Relaxed surfaces of Cu2MgSiTe4 (I-42m)

Miller indices refer to the conventional cell with roughly a = 6.2 Å, c = 11.9 Å. A slab's termination, or an adsorbate's site, needn't be the most stable one. Unless it was free, the lattice is the bulk crystal's, which may come from another functional.

A (102) slab (16 Cu, 8 Mg, 8 Si and 32 Te atoms), relaxed in r2SCAN+rVV10 with the first 18 atoms held:
64
Lattice="6.117 0 0 0 16.9472 0 0 0 29.4282" pbc="T T F"
Te 1.42 6.164 11.686
Te 4.478 8.217 13.51
Mg 3.059 1.85 13.656
Te 4.698 4.115 13.65
Cu 3.059 6.087 13.656
Si 3.059 10.323 13.656
Cu 3.059 14.56 13.656
Te 4.698 16.532 13.661
Te 4.478 12.43 13.802
Te 1.42 14.483 15.626
Cu 0 3.879 15.772
Te 1.639 5.851 15.778
Mg 0 8.116 15.772
Te 1.639 10.381 15.767
Cu 0 12.352 15.772
Si 0 16.589 15.772
Te 1.42 1.749 15.919
Te 4.478 3.801 17.743
Te 1.862 2.453 6.905
Te 1.459 10.755 6.918
Te 1.618 6.549 7.217
Te 1.633 14.813 7.347
Cu 0.607 4.355 7.927
Cu 0.29 12.742 7.943
Mg 0.645 0.383 8.133
Si 0.812 8.734 8.147
Cu 2.826 2.047 9.215
Cu 2.632 10.342 9.162
Te 4.315 12.495 9.288
Te 4.721 3.917 9.427
Te 4.738 8.661 9.383
Si 3.042 14.716 9.41
Mg 3.203 6.225 9.468
Te 4.374 16.888 9.596
Te 1.437 1.958 11.393
Si 6.11 4.051 11.537
Cu 6.067 8.259 11.541
Te 1.598 10.232 11.54
Mg 6.06 12.515 11.491
Te 1.61 14.775 11.536
Cu 6.103 16.78 11.498
Cu 3.008 1.707 17.887
Si 3.052 5.914 17.891
Cu 3.044 10.133 17.931
Te 4.669 12.137 17.892
Mg 3.002 14.398 17.938
Te 4.656 16.681 17.888
Te 4.496 8.007 18.036
Te 1.315 10.025 19.832
Te 1.679 1.305 20.045
Mg 0.144 3.74 19.96
Te 1.662 6.049 20.002
Si 6.1 12.197 20.018
Te 1.256 14.417 20.141
Cu 5.884 7.919 20.213
Cu 5.691 16.571 20.267
Si 3.87 1.232 21.281
Mg 3.703 9.583 21.295
Cu 3.666 5.611 21.501
Cu 3.348 14.17 21.485
Te 4.691 12.1 22.081
Te 4.677 3.416 22.212
Te 4.921 7.513 22.524
Te 4.518 16.158 22.511
